Relaxed surfaces of CuGa3O5 (P21/m)

Miller indices refer to the conventional cell with roughly a = 21.9 Å, b = 3.0 Å, c = 5.9 Å, beta = 97.5°. A slab's termination, or an adsorbate's site, needn't be the most stable one. Unless it was free, the lattice is the bulk crystal's, which may come from another functional.

A (100) slab (4 Cu, 12 Ga and 20 O atoms), relaxed in r2SCAN+rVV10:
36
Lattice="3.007 0 0 0 5.8969 0 0 0 33.9309" pbc="T T F"
O 0.752 3.915 7.022
O 0.752 0.559 7.075
Ga 2.255 5.178 7.306
Ga 0.752 2.249 7.889
O 2.255 2.283 8.965
O 2.255 5.111 9.19
Ga 0.752 5.162 10.219
Ga 2.255 2.148 10.905
O 0.752 0.933 10.955
O 0.752 3.598 11.216
O 2.255 2.218 12.867
Ga 0.752 3.393 13.272
Cu 2.255 0.498 13.513
O 2.255 4.59 13.788
O 0.752 2.936 15.214
Cu 0.752 1.171 15.745
Ga 2.255 4.106 15.74
O 0.752 5.303 16.273
O 2.255 3.625 17.658
Cu 2.255 1.861 18.186
Ga 0.752 4.823 18.191
O 2.255 0.095 18.717
O 0.752 4.338 20.143
Cu 0.752 2.534 20.418
Ga 2.255 5.536 20.659
O 0.752 0.813 21.063
O 2.255 5.33 22.715
Ga 0.752 0.883 23.026
O 2.255 2.099 22.976
Ga 2.255 3.766 23.712
O 0.752 3.818 24.741
O 0.752 0.748 24.966
Ga 2.255 0.782 26.042
Ga 0.752 3.751 26.625
O 2.255 2.473 26.855
O 2.255 5.013 26.909

A (100) slab with Cu3GaO3 beyond the crystal's formula (8 Cu, 16 Ga and 28 O atoms), relaxed in r2SCAN+rVV10:
52
Lattice="3.007 0 0 0 5.8969 0 0 0 43.9646" pbc="T T F"
O 2.255 2.218 6.953
Cu 2.255 0.466 7.536
Ga 0.752 3.204 7.548
O 2.255 4.556 7.944
O 0.752 2.932 9.453
Ga 2.255 4.144 9.915
Cu 0.752 1.175 9.978
O 0.752 5.308 10.46
O 2.255 3.634 11.843
Cu 2.255 1.865 12.374
Ga 0.752 4.82 12.386
O 2.255 0.096 12.91
O 0.752 4.337 14.336
Cu 0.752 2.53 14.591
Ga 2.255 5.525 14.856
O 0.752 0.812 15.245
O 2.255 5.343 16.918
Ga 0.752 0.924 17.185
O 2.255 2.147 17.151
Ga 2.255 3.794 17.952
O 0.752 3.807 18.998
O 0.752 0.78 19.104
Ga 2.255 0.802 20.158
Ga 0.752 3.861 20.916
O 2.255 5.085 21.047
O 2.255 2.446 21.053
O 0.752 0.978 22.918
O 0.752 3.617 22.911
Ga 2.255 2.202 23.049
Ga 0.752 5.261 23.806
O 2.255 5.283 24.86
O 2.255 2.256 24.966
Ga 0.752 2.269 26.012
O 0.752 3.916 26.814
Ga 2.255 5.139 26.779
O 0.752 0.72 27.046
O 2.255 5.251 28.719
Ga 0.752 0.538 29.109
Cu 2.255 3.533 29.373
O 2.255 1.726 29.628
O 0.752 0.07 31.054
Ga 2.255 1.244 31.578
Cu 0.752 4.198 31.591
O 0.752 2.429 32.121
O 2.255 0.755 33.504
Ga 0.752 1.919 34.05
Cu 2.255 4.889 33.987
O 2.255 3.131 34.511
O 0.752 1.507 36.021
Ga 2.255 2.859 36.416
Cu 0.752 5.597 36.429
O 0.752 3.845 37.012

A (100) slab with Cu2Ga2O4 beyond the crystal's formula (6 Cu, 14 Ga and 24 O atoms), relaxed in r2SCAN+rVV10:
44
Lattice="3.007 0 0 0 5.8969 0 0 0 39.2988" pbc="T T F"
O 0.752 2.913 7.071
Cu 0.752 1.162 7.655
Ga 2.255 3.9 7.665
O 0.752 5.251 8.056
O 2.255 3.626 9.571
Ga 0.752 4.847 10.03
Cu 2.255 1.858 10.08
O 2.255 0.089 10.571
O 0.752 4.34 12
Cu 0.752 2.533 12.266
Ga 2.255 5.513 12.527
O 0.752 0.81 12.91
O 2.255 5.341 14.586
O 2.255 2.145 14.817
Ga 0.752 0.922 14.85
Ga 2.255 3.791 15.62
O 0.752 3.805 16.666
O 0.752 0.78 16.77
Ga 2.255 0.802 17.824
Ga 0.752 3.861 18.583
O 2.255 2.445 18.721
O 2.255 5.085 18.713
O 0.752 0.978 20.586
O 0.752 3.618 20.578
Ga 2.255 2.202 20.715
Ga 0.752 5.261 21.475
O 2.255 5.284 22.529
O 2.255 2.258 22.633
Ga 0.752 2.272 23.678
Ga 2.255 5.141 24.449
O 0.752 3.918 24.482
O 0.752 0.722 24.712
O 2.255 5.253 26.389
Ga 0.752 0.551 26.772
Cu 2.255 3.53 27.033
O 2.255 1.723 27.298
O 0.752 0.077 28.728
Cu 0.752 4.205 29.219
Ga 2.255 1.216 29.269
O 0.752 2.437 29.727
O 2.255 0.813 31.243
Ga 0.752 2.163 31.633
Cu 2.255 4.901 31.644
O 2.255 3.151 32.228

A (100) slab with Ga8O12 beyond the crystal's formula (4 Cu, 20 Ga and 32 O atoms), relaxed in r2SCAN+rVV10:
56
Lattice="3.007 0 0 0 5.8969 0 0 0 45.9168" pbc="T T F"
O 2.255 2.078 7.179
O 2.255 5.442 7.193
Ga 0.752 0.814 7.453
Ga 2.255 3.756 8.014
O 0.752 3.747 9.085
O 0.752 0.831 9.343
Ga 2.255 0.798 10.377
Ga 0.752 3.836 11.025
O 2.255 2.459 11.219
O 2.255 5.052 11.182
O 0.752 0.986 13.052
O 0.752 3.625 13.065
Ga 2.255 2.229 13.209
Ga 0.752 5.27 13.95
O 2.255 5.295 15.007
O 2.255 2.259 15.122
Ga 0.752 2.278 16.168
Ga 2.255 5.15 16.927
O 0.752 3.927 16.961
O 0.752 0.728 17.199
O 2.255 5.256 18.868
Ga 0.752 0.544 19.259
Cu 2.255 3.538 19.523
O 2.255 1.731 19.782
O 0.752 0.075 21.203
Ga 2.255 1.24 21.733
Cu 0.752 4.206 21.738
O 0.752 2.44 22.267
O 2.255 0.758 23.65
Ga 0.752 1.958 24.183
Cu 2.255 4.889 24.178
O 2.255 3.123 24.714
O 0.752 1.467 26.134
Cu 0.752 5.557 26.394
Ga 2.255 2.654 26.658
O 0.752 3.838 27.049
O 2.255 2.47 28.718
Ga 0.752 3.945 28.99
O 2.255 5.168 28.955
Ga 2.255 0.92 29.749
O 0.752 0.939 30.795
O 0.752 3.799 30.91
Ga 2.255 3.824 31.967
Ga 0.752 0.969 32.708
O 2.255 2.212 32.865
O 2.255 5.47 32.852
O 0.752 0.739 34.698
O 0.752 4.043 34.735
Ga 2.255 5.258 34.892
Ga 0.752 2.4 35.539
O 2.255 2.367 36.574
O 2.255 5.347 36.832
Ga 0.752 5.339 37.903
Ga 2.255 2.384 38.464
O 0.752 1.12 38.738
O 0.752 3.653 38.724
